Relaxed structures from a DFT study of interstitial O in a stack of orthorhombic Hf0.5Zr0.5O2 between TiN(111) electrodes with 5.6 more O per nm²

They can include metastable forms and reference structures, such as a clean host or a free molecule. Learned potentials proposed many of the starting structures, and made any amorphous part.

A periodic cell (Hf36N60O163Ti80Zr36), relaxed in r2SCAN:
375
Lattice="15.1531 0 0 0 10.5307 0 -0.4786 1.3889 25.1728" pbc="T T T"
Ti 1.715 2.465 0.029
Ti 4.68 2.535 0.013
Ti 7.698 2.496 0.013
Ti 9.163 5.044 0.024
Ti 12.271 5.198 0.014
Ti 1.686 7.742 0.039
Ti 4.665 7.81 0.008
Ti 7.732 7.772 0.002
Ti 10.737 7.791 0.017
Ti 3.184 10.337 0.045
Ti 9.187 10.313 0.034
Ti 3.222 5.087 0.064
N 12.25 3.423 1.003
N 1.676 0.737 1.128
N 7.698 0.746 1.131
N 10.717 0.738 1.097
N 4.69 0.759 1.122
N 13.778 0.809 1.053
N 0.184 3.405 1.078
N 6.196 3.403 1.115
N 1.667 5.997 1.116
N 4.695 6.042 1.138
N 7.7 6.017 1.125
N 10.738 5.982 1.065
N 13.778 6.052 1.08
N 0.137 8.676 1.074
N 6.204 8.667 1.107
N 12.27 8.691 1.083
N 9.194 3.34 1.163
N 3.195 3.366 1.162
N 3.177 8.628 1.161
N 9.223 8.61 1.154
Ti 12.28 1.662 2.249
Ti 13.789 4.28 2.238
Ti 0.129 1.631 2.273
Ti 3.171 1.631 2.307
Ti 6.196 1.636 2.314
Ti 9.221 1.621 2.301
Ti 7.699 4.249 2.326
Ti 10.727 4.244 2.272
Ti 1.667 4.263 2.288
Ti 4.703 4.26 2.327
Ti 0.116 6.9 2.275
Ti 3.196 6.91 2.32
Ti 6.198 6.902 2.307
Ti 9.225 6.894 2.296
Ti 12.279 6.923 2.277
Ti 1.668 9.533 2.29
Ti 4.691 9.522 2.316
Ti 7.711 9.515 2.323
Ti 10.735 9.529 2.282
Ti 13.775 9.56 2.262
N 1.655 2.51 3.532
N 10.742 2.508 3.522
N 13.779 2.527 3.497
N 0.135 5.149 3.511
N 3.18 5.143 3.549
N 9.219 5.126 3.549
N 12.259 5.151 3.499
N 1.651 7.776 3.528
N 10.749 7.773 3.528
N 13.778 7.793 3.507
N 0.136 10.421 3.518
N 12.264 10.426 3.505
N 4.693 2.496 3.568
N 7.707 2.491 3.57
N 6.202 5.128 3.568
N 4.697 7.771 3.572
N 7.712 7.759 3.569
N 3.179 10.41 3.553
N 6.199 10.391 3.565
N 9.218 10.391 3.554
Ti 0.14 3.397 4.747
Ti 12.265 3.397 4.745
Ti 4.698 0.736 4.821
Ti 7.702 0.729 4.819
Ti 1.642 0.762 4.783
Ti 10.742 0.756 4.771
Ti 13.773 0.768 4.752
Ti 3.174 3.387 4.795
Ti 6.203 3.359 4.832
Ti 9.221 3.381 4.801
Ti 1.647 6.021 4.771
Ti 4.701 6.005 4.814
Ti 7.702 5.994 4.819
Ti 10.738 6.014 4.771
Ti 13.771 6.022 4.75
Ti 6.206 8.623 4.831
Ti 9.226 8.641 4.798
Ti 0.138 8.666 4.754
Ti 3.17 8.655 4.796
Ti 12.273 8.663 4.753
N 12.265 1.661 5.916
N 1.645 4.274 5.924
N 10.738 4.287 5.94
N 13.762 4.266 5.939
N 0.146 6.895 5.943
N 12.256 6.926 5.918
N 1.656 9.554 5.933
N 10.747 9.555 5.93
N 0.139 1.633 5.958
N 6.191 1.582 6.034
N 9.239 1.617 5.972
N 3.162 1.654 5.971
N 4.675 4.249 5.986
N 7.724 4.21 6.04
N 6.186 6.849 6.04
N 3.179 6.918 5.962
N 9.245 6.886 5.968
N 4.67 9.522 5.991
N 7.721 9.479 6.038
N 13.774 9.541 5.957
Ti 10.779 2.542 7.017
Ti 13.78 2.511 7.039
Ti 0.133 5.127 7.037
Ti 3.128 5.163 7.02
Ti 12.229 5.195 7.017
Ti 1.671 7.829 7.032
Ti 10.772 7.824 7.032
Ti 13.782 7.751 7.035
Ti 12.219 10.45 7.007
Ti 7.718 2.401 7.119
Ti 4.662 2.52 7.098
Ti 1.658 2.551 7.051
Ti 6.2 5.056 7.111
Ti 9.254 5.176 7.085
Ti 7.728 7.675 7.116
Ti 4.658 7.817 7.101
Ti 6.191 10.327 7.124
Ti 0.163 10.385 7.057
Ti 3.14 10.44 7.07
Ti 9.26 10.419 7.085
O 1.583 0.823 8.32
O 10.76 0.834 8.276
O 12.275 3.418 8.263
O 3.148 3.455 8.292
O 1.623 6.038 8.302
O 13.829 5.969 8.325
O 10.746 6.141 8.278
O 0.121 8.579 8.327
O 3.149 8.741 8.322
O 12.303 8.713 8.29
O 7.603 0.615 8.481
O 4.586 0.661 8.513
O 13.949 0.776 8.484
O 6.315 3.223 8.521
O 9.346 3.239 8.522
O -0.004 3.361 8.468
O 7.592 5.85 8.469
O 4.552 5.879 8.534
O 6.327 8.49 8.502
O 9.335 8.542 8.48
Hf 13.412 4.39 9.731
Hf 0.576 7.068 9.791
Hf 13.313 9.748 9.765
Hf 5.806 1.599 9.935
Hf 0.475 1.771 9.865
Hf 8.061 4.212 9.877
Hf 3.294 4.64 9.944
Hf 5.811 6.858 9.917
Hf 8.041 9.484 9.864
Hf 10.573 1.971 10.004
Hf 10.648 7.188 10.07
Hf 3.237 9.862 10.093
O 12.046 0.606 10.649
O 12.093 5.795 10.597
O 9.252 5.757 10.703
O 14.383 8.339 10.72
O 1.807 8.505 10.749
O 1.853 3.33 10.798
O 11.978 3.275 10.84
O 14.69 5.588 10.76
O 4.606 8.38 10.762
O 9.273 11.089 10.772
O 1.922 0.727 10.866
O 4.511 3.233 10.873
O 6.668 5.236 10.867
O 2.005 5.965 10.873
O 7.223 7.851 10.905
O 11.959 8.6 10.883
O 6.645 10.494 10.866
O 7.153 2.65 10.986
O 14.455 3.081 11.073
O 14.551 10.981 11.14
O 9.432 8.659 11.198
O 4.421 0.705 11.268
O 9.46 3.327 11.267
O 4.427 5.894 11.323
Zr 2.966 2.023 12.129
Zr 10.9 4.742 12.103
Zr 3.104 7.433 12.149
Zr 10.853 10.023 12.102
Zr 13.023 1.94 12.151
Zr 0.795 4.821 12.248
O 10.6 6.817 12.287
Zr 13.226 7.404 12.33
Zr 0.371 9.394 12.328
Zr 8.469 1.728 12.45
Zr 5.624 4.34 12.42
Zr 8.47 7.062 12.409
Zr 5.45 9.624 12.437
O 0.14 7.09 12.604
O 12.465 5.661 13.339
O 1.739 3.229 13.404
O 11.839 3.219 13.402
O 2.263 5.817 13.428
O 7.129 5.766 13.394
O 6.922 8.41 13.414
O 12.288 11.017 13.427
O 7.03 11.057 13.427
O 6.933 3.15 13.492
O 11.809 8.547 13.486
O 2.148 11.222 13.497
O 4.335 2.748 13.619
O 1.811 8.462 13.574
O 4.389 7.953 13.728
O 9.602 10.563 13.702
O 9.74 5.193 13.841
O 14.222 2.467 13.864
O 9.227 2.592 14.13
O -0.128 5.022 14.112
O 4.789 5.219 14.074
O -0.16 10.341 14.136
O 4.727 10.558 14.129
O 9.178 7.861 14.175
Hf 10.925 1.631 14.638
Hf 10.954 6.912 14.567
O 13.92 7.59 14.632
Hf 0.747 1.642 14.715
Hf 5.828 1.681 14.729
Hf 13.239 4.223 14.686
Hf 3.054 4.307 14.732
Hf 0.703 6.904 14.709
Hf 5.87 6.912 14.712
Hf 13.222 9.521 14.715
Hf 3.034 9.627 14.717
Hf 8.089 9.561 14.731
Hf 8.16 4.29 14.766
O 12.205 5.663 15.848
O 11.854 3.026 15.904
O 12.197 10.954 15.937
O 1.768 3.032 15.962
O 6.789 3.054 16.014
O 2.124 5.682 15.966
O 7.162 5.685 15.971
O 1.696 8.315 16.025
O 6.767 8.324 15.981
O 11.715 8.338 15.958
O 2.118 10.953 16.03
O 7.136 10.967 15.967
O 9.831 1.111 16.406
O 4.13 3.746 16.449
O 9.844 6.384 16.388
O -0.231 1.162 16.52
O 4.793 1.177 16.519
O 9.149 3.775 16.527
O 14.196 3.753 16.513
O 4.789 6.427 16.481
O 4.102 9.027 16.465
O 9.091 9.095 16.534
O -0.171 6.381 16.636
O 14.12 9.157 16.672
Zr 13.234 7.298 17.092
Zr 13.204 1.964 17.221
Zr 10.866 4.648 17.167
Zr 8.228 7.265 17.234
Zr 10.835 9.879 17.22
Zr 3.111 1.993 17.302
Zr 8.199 1.987 17.251
Zr 0.731 4.621 17.268
Zr 5.781 4.641 17.27
Zr 3.105 7.278 17.264
Zr 0.724 9.902 17.305
Zr 5.765 9.898 17.257
O 12.246 5.883 18.393
O 11.826 3.235 18.465
O 7.161 5.927 18.525
O 11.839 8.494 18.484
O 12.206 11.137 18.529
O 7.155 11.176 18.53
O 1.764 3.282 18.582
O 6.811 3.298 18.584
O 2.124 5.906 18.573
O 1.77 8.556 18.6
O 6.789 8.556 18.576
O 2.095 11.192 18.611
O 9.834 5.208 18.919
O 14.235 2.541 18.984
O 9.185 2.558 19.02
O 4.748 5.225 19.013
O 9.201 7.839 18.992
O 14.231 7.833 18.982
O 4.152 7.868 19.038
O 4.741 10.5 19.01
O 9.817 10.467 19.007
O 4.147 2.608 19.061
O -0.251 5.171 19.062
O -0.26 10.47 19.111
Hf 13.174 4.295 19.687
Hf 10.926 6.927 19.693
Hf 13.188 9.527 19.734
Hf 0.706 1.701 19.831
Hf 5.827 1.695 19.774
Hf 10.862 1.678 19.763
Hf 3.097 4.33 19.833
Hf 8.222 4.33 19.785
Hf 0.701 6.948 19.753
Hf 5.825 6.955 19.767
Hf 3.129 9.581 19.831
Hf 8.179 9.563 19.788
O 12.208 5.645 20.931
O 11.832 3.019 21.04
O 11.821 8.274 21.034
O 7.126 5.614 21.078
O 7.135 10.89 21.081
O 12.22 10.961 21.13
O 1.7 3.025 21.185
O 6.768 3.019 21.185
O 2.099 5.658 21.183
O 1.691 8.285 21.181
O 6.803 8.255 21.194
O 2.139 10.908 21.191
O 9.742 6.289 21.311
O 14.188 3.665 21.379
O 4.769 6.319 21.438
O -0.312 6.384 21.438
O 4.783 11.589 21.45
O 9.774 11.569 21.432
O 9.217 3.665 21.466
O 9.208 8.927 21.492
O 14.143 9.001 21.454
O 4.127 3.679 21.553
O 4.137 8.914 21.553
O -0.284 11.588 21.559
Zr 8.212 1.954 22.226
Zr 10.84 9.834 22.214
Zr 3.168 1.959 22.25
Zr 13.261 2.064 22.329
Zr 0.472 4.713 22.339
Zr 10.864 4.695 22.269
Zr 8.231 7.133 22.253
Zr 3.159 7.161 22.279
Zr 0.602 9.823 22.251
Zr 5.713 4.688 22.384
Zr 5.712 9.939 22.391
Zr 13.264 7.256 22.472
O 11.717 6.274 23.305
O 14.04 5.466 23.613
O 11.838 3.169 23.736
O 11.85 8.77 23.716
O -0.296 2.998 23.843
O 9.615 5.277 23.826
O 7.048 5.791 23.768
O -0.28 8.361 23.823
O 7.172 10.981 23.786
O 5.716 3.167 23.9
O 1.417 5.641 23.949
O 4.224 5.686 23.869
O 5.714 8.447 23.916
O 1.209 10.864 23.95
O 4.224 10.931 23.871
O 13.308 11.138 23.881
O 8.648 2.828 24.008
O 2.727 2.934 23.988
O 2.711 8.231 23.977
O 8.709 8.154 23.988
O 10.216 10.864 23.969
Ti 13.387 3.965 25.073
Ti -0.329 6.572 25.104
Ti 13.301 9.207 25.099
Ti 11.77 11.831 25.149
Ti -0.306 11.855 25.141
Ti 10.179 3.87 25.168
Ti 5.691 6.565 25.165
Ti 5.712 11.824 25.157

A periodic cell (Hf36N60O163Ti80Zr36), relaxed in HSE06:
375
Lattice="15.1531 0 0 0 10.5307 0 -0.4786 1.3889 25.1728" pbc="T T T"
Ti 1.784 2.524 0.05
Ti 10.668 2.463 0.032
Ti 4.653 2.64 0.015
Ti 6.193 5.143 0.022
Ti 12.277 5.251 0.034
Ti 7.734 7.709 0.045
Ti 10.745 7.777 0.025
Ti 4.628 7.909 0.009
Ti 3.188 10.29 0.042
Ti 6.217 10.413 0.023
Ti 0.1 10.503 -0.002
Ti 7.706 2.404 0.071
Ti 3.217 5.042 0.069
Ti 9.179 5.062 0.053
Ti 1.746 7.803 0.054
Ti 9.184 10.325 0.06
N 12.277 3.435 1.012
N 1.664 0.743 1.112
N 10.717 0.745 1.128
N 4.678 0.765 1.11
N 13.741 0.806 1.087
N 0.194 3.414 1.077
N 6.185 3.412 1.129
N 1.653 6.014 1.113
N 4.695 6.046 1.123
N 7.726 6.012 1.137
N 10.748 6.003 1.086
N 13.761 6.063 1.15
N 9.174 8.599 1.147
N 0.139 8.679 1.062
N 6.184 8.675 1.123
N 12.294 8.688 1.072
N 7.732 0.735 1.158
N 9.131 3.324 1.164
N 3.208 3.384 1.21
N 3.186 8.645 1.206
Ti 0.067 1.633 2.24
Ti 10.697 4.235 2.196
Ti 13.816 4.341 2.224
Ti 10.714 9.514 2.209
Ti 13.801 9.628 2.244
Ti 6.235 1.645 2.262
Ti 9.23 1.606 2.317
Ti 12.32 1.604 2.312
Ti 3.14 1.685 2.293
Ti 1.729 4.259 2.301
Ti 7.64 4.305 2.314
Ti 0.08 6.914 2.266
Ti 6.246 6.923 2.266
Ti 9.249 6.879 2.292
Ti 3.164 6.963 2.306
Ti 1.734 9.53 2.301
Ti 7.646 9.573 2.318
Ti 4.642 4.197 2.386
Ti 12.295 6.873 2.354
Ti 4.628 9.467 2.368
N 1.644 2.527 3.521
N 10.737 2.494 3.526
N 13.76 2.544 3.507
N 0.136 5.159 3.508
N 12.253 5.158 3.509
N 1.634 7.791 3.519
N 10.746 7.76 3.532
N 13.763 7.807 3.514
N 0.134 10.423 3.512
N 12.259 10.431 3.512
N 4.685 2.508 3.561
N 7.698 2.501 3.585
N 6.179 5.129 3.564
N 9.201 5.127 3.551
N 3.171 5.161 3.563
N 4.688 7.778 3.563
N 7.705 7.766 3.58
N 3.168 10.424 3.557
N 6.177 10.389 3.56
N 9.204 10.388 3.557
Ti 1.594 0.795 4.745
Ti 4.711 0.805 4.739
Ti 0.095 3.32 4.744
Ti 12.197 3.463 4.683
Ti 4.719 6.072 4.739
Ti 9.26 8.686 4.745
Ti 12.21 8.728 4.709
Ti 10.717 0.722 4.784
Ti 13.828 0.793 4.799
Ti 9.253 3.435 4.754
Ti 10.702 5.979 4.789
Ti 1.599 6.054 4.759
Ti 13.832 6.053 4.792
Ti 0.095 8.598 4.761
Ti 7.631 0.737 4.857
Ti 6.225 3.295 4.859
Ti 3.165 3.379 4.894
Ti 7.63 6.01 4.857
Ti 3.152 8.641 4.889
Ti 6.22 8.556 4.854
N 10.731 4.262 5.839
N 10.734 9.534 5.835
N 3.156 1.636 5.906
N 0.183 1.68 5.93
N 12.243 1.653 5.934
N 13.739 4.261 5.936
N 3.161 6.901 5.913
N 12.242 6.924 5.933
N 0.177 6.951 5.927
N 6.131 1.595 5.999
N 9.218 1.606 5.984
N 7.722 4.233 6.038
N 1.6 4.312 5.969
N 4.687 4.25 6.011
N 6.133 6.856 6.002
N 9.226 6.876 5.99
N 4.682 9.513 6.011
N 7.721 9.498 6.027
N 13.748 9.536 5.967
N 1.603 9.585 5.968
Ti 1.694 2.531 7.024
Ti 13.785 2.465 7.001
Ti 10.745 2.631 7.013
Ti 12.127 5.123 7.013
Ti 0.085 5.268 6.995
Ti 13.783 7.699 7.03
Ti 1.689 7.8 7.021
Ti 10.751 7.918 7.041
Ti 12.13 10.366 7.028
Ti 0.117 10.528 6.998
Ti 4.642 2.434 7.12
Ti 7.664 2.41 7.073
Ti 6.148 5.141 7.086
Ti 9.336 5.075 7.074
Ti 3.145 5.261 7.056
Ti 4.648 7.699 7.12
Ti 7.67 7.688 7.067
Ti 9.342 10.329 7.065
Ti 6.15 10.407 7.077
Ti 3.146 10.534 7.056
O 10.74 0.837 8.239
O 12.244 3.402 8.241
O 13.713 5.918 8.244
O 1.578 0.845 8.322
O 3.156 3.486 8.258
O 1.564 6.127 8.299
O 10.75 6.134 8.274
O 3.151 8.749 8.273
O 12.266 8.706 8.307
O 13.9 0.717 8.417
O 9.323 8.582 8.401
O 7.531 0.581 8.483
O 6.359 3.191 8.497
O -0.093 3.323 8.462
O 9.365 3.267 8.476
O 7.537 5.831 8.483
O 6.373 8.467 8.516
O -0.073 8.588 8.486
O 4.552 0.621 8.555
O 4.553 5.892 8.565
Hf 13.466 4.349 9.682
Hf 0.533 1.832 9.842
Hf 8.072 9.441 9.848
Hf 13.49 9.651 9.752
Hf 5.919 1.544 9.891
Hf 8.104 4.19 9.883
Hf 5.91 6.801 9.905
Hf 0.646 7.11 9.871
Hf 10.647 1.915 10.01
Hf 3.379 4.567 10.047
Hf 3.388 9.854 10.045
Hf 10.76 7.15 10.086
O 14.87 5.485 10.515
O 1.87 3.231 10.648
O 12.12 11.061 10.627
O 9.345 5.721 10.72
O 12.225 5.786 10.692
O 1.933 8.5 10.722
O 4.676 3.126 10.79
O 12.037 3.24 10.827
O 4.678 8.411 10.811
O 9.333 11.039 10.756
O 1.987 0.668 10.867
O 7.308 2.547 10.893
O 6.722 5.164 10.906
O 2.113 5.968 10.87
O 7.323 7.793 10.899
O 12.13 8.511 10.883
O 6.728 10.441 10.923
O 14.5 3.109 11.135
O 14.574 8.489 11.08
O 9.549 8.602 11.117
O 14.627 11.052 11.074
O 4.501 0.687 11.277
O 9.542 3.291 11.253
O 4.539 5.953 11.315
Zr 13.062 1.919 12.146
Zr 3.112 2.171 12.101
Zr 10.941 4.698 12.116
Zr 10.906 9.998 12.066
Zr 0.905 4.735 12.191
Zr 3.151 7.403 12.153
Zr 0.978 9.863 12.185
O 10.686 6.795 12.305
Zr 13.287 7.26 12.339
Zr 8.496 1.692 12.413
Zr 5.503 4.352 12.443
Zr 8.529 7.011 12.405
O 0.086 6.608 12.546
Zr 5.479 9.648 12.468
O 1.687 3.118 13.402
O 6.919 3.135 13.441
O 11.861 3.208 13.393
O 12.517 5.639 13.378
O 7.152 5.787 13.42
O 6.942 8.41 13.412
O 11.978 8.57 13.424
O 7.053 11.045 13.447
O 12.297 11.007 13.437
O 2.127 11.163 13.448
O 2.283 5.85 13.467
O 1.726 8.405 13.477
O 9.625 10.556 13.645
O 4.35 2.697 13.701
O 4.393 7.972 13.733
O 9.737 5.2 13.798
O 14.186 2.43 13.895
O -0.214 10.366 13.87
O 9.242 2.591 14.071
O 4.797 5.229 14.138
O 9.25 7.898 14.107
O 4.716 10.547 14.133
O -0.036 4.889 14.252
O 14.062 7.759 14.287
Hf 10.924 1.631 14.628
Hf 0.713 6.824 14.63
Hf 10.979 6.91 14.569
Hf 0.739 1.627 14.694
Hf 5.852 1.665 14.741
Hf 13.295 4.185 14.724
Hf 3.045 4.279 14.663
Hf 8.14 4.27 14.725
Hf 5.895 6.905 14.727
Hf 3.034 9.553 14.704
Hf 8.116 9.554 14.725
Hf 13.261 9.586 14.773
O 11.868 2.994 15.915
O 12.206 5.651 15.861
O 11.807 8.305 15.932
O 1.761 3.006 15.955
O 6.811 3.038 16.002
O 2.14 5.659 15.988
O 7.161 5.66 15.979
O 1.736 8.277 15.974
O 6.812 8.305 15.983
O 2.089 10.918 15.987
O 7.132 10.934 15.984
O 12.163 10.927 15.97
O -0.304 1.082 16.439
O 9.796 1.089 16.373
O 4.128 3.736 16.44
O 9.84 6.383 16.352
O 4.113 9.011 16.449
O 4.787 1.164 16.532
O 9.171 3.754 16.485
O -0.246 6.378 16.533
O 4.807 6.439 16.512
O 9.136 9.052 16.504
O 14.19 3.714 16.576
O 14.182 9.076 16.599
Zr 0.732 4.643 17.232
Zr 10.844 4.647 17.166
Zr 8.23 7.244 17.246
Zr 13.219 7.269 17.172
Zr 10.808 9.879 17.241
Zr 3.114 2.011 17.286
Zr 8.197 1.988 17.254
Zr 13.2 1.958 17.252
Zr 5.752 4.642 17.266
Zr 3.103 7.257 17.254
Zr 0.74 9.887 17.295
Zr 5.754 9.898 17.264
O 12.2 5.894 18.417
O 11.812 3.253 18.471
O 7.135 5.935 18.524
O 11.829 8.512 18.483
O 7.134 11.189 18.531
O 12.174 11.151 18.545
O 1.738 3.295 18.559
O 6.796 3.306 18.575
O 2.089 5.916 18.571
O 1.755 8.554 18.585
O 6.781 8.562 18.568
O 2.078 11.193 18.577
O 9.785 5.232 18.885
O 14.211 2.534 19.005
O 4.118 2.617 19.049
O 9.174 2.577 19.003
O -0.29 5.204 19.013
O 4.719 5.229 19.002
O 14.214 7.848 18.98
O 4.128 7.877 19.031
O 9.188 7.857 18.983
O 4.73 10.501 19.009
O 9.783 10.485 18.983
O -0.289 10.477 19.055
Hf 13.159 4.305 19.7
Hf 10.886 6.929 19.729
Hf 0.704 1.7 19.82
Hf 5.802 1.706 19.774
Hf 10.838 1.697 19.78
Hf 3.063 4.337 19.837
Hf 8.196 4.338 19.794
Hf 0.682 6.947 19.773
Hf 5.795 6.958 19.762
Hf 13.168 9.546 19.754
Hf 3.118 9.584 19.834
Hf 8.15 9.574 19.797
O 12.143 5.627 20.938
O 11.808 8.289 21.033
O 11.827 3.016 21.05
O 7.085 5.624 21.074
O 7.096 10.902 21.085
O 12.19 10.969 21.142
O 1.708 3.022 21.16
O 6.76 3.027 21.184
O 2.046 5.676 21.19
O 1.675 8.298 21.195
O 6.781 8.267 21.184
O 2.109 10.917 21.179
O 9.691 6.282 21.33
O 14.185 3.68 21.386
O 4.722 6.33 21.427
O -0.376 6.396 21.433
O 4.742 11.608 21.446
O 9.732 11.568 21.43
O 9.21 3.665 21.467
O 9.189 8.929 21.487
O 14.143 9.015 21.453
O -0.302 11.59 21.543
O 4.114 3.694 21.557
O 4.119 8.923 21.562
Zr 8.181 1.961 22.235
Zr 10.807 9.854 22.22
Zr 3.144 1.993 22.25
Zr 13.256 2.076 22.324
Zr 10.833 4.71 22.303
Zr 3.136 7.178 22.291
Zr 8.181 7.158 22.256
Zr 0.583 9.844 22.264
Zr 5.687 4.723 22.394
Zr 0.402 4.766 22.388
Zr 5.677 9.976 22.41
Zr 13.237 7.311 22.523
O 11.695 6.308 23.327
O 14.043 5.546 23.645
O 11.847 3.185 23.727
O 7.015 5.882 23.726
O 11.888 8.851 23.657
O -0.291 8.4 23.838
O 7.137 11.032 23.769
O -0.324 3.041 23.865
O 5.737 3.255 23.921
O 9.62 5.25 23.875
O 1.443 5.662 23.945
O 4.216 5.705 23.856
O 5.724 8.53 23.937
O 1.222 10.876 23.948
O 4.211 10.942 23.86
O 13.314 11.204 23.881
O 8.644 2.804 24.014
O 2.733 2.939 24.005
O 8.709 8.136 23.986
O 2.719 8.239 23.997
O 10.205 10.858 23.993
Ti 13.358 3.886 25.128
Ti -0.371 6.615 25.146
Ti 13.264 9.11 25.122
Ti 11.78 11.914 25.157
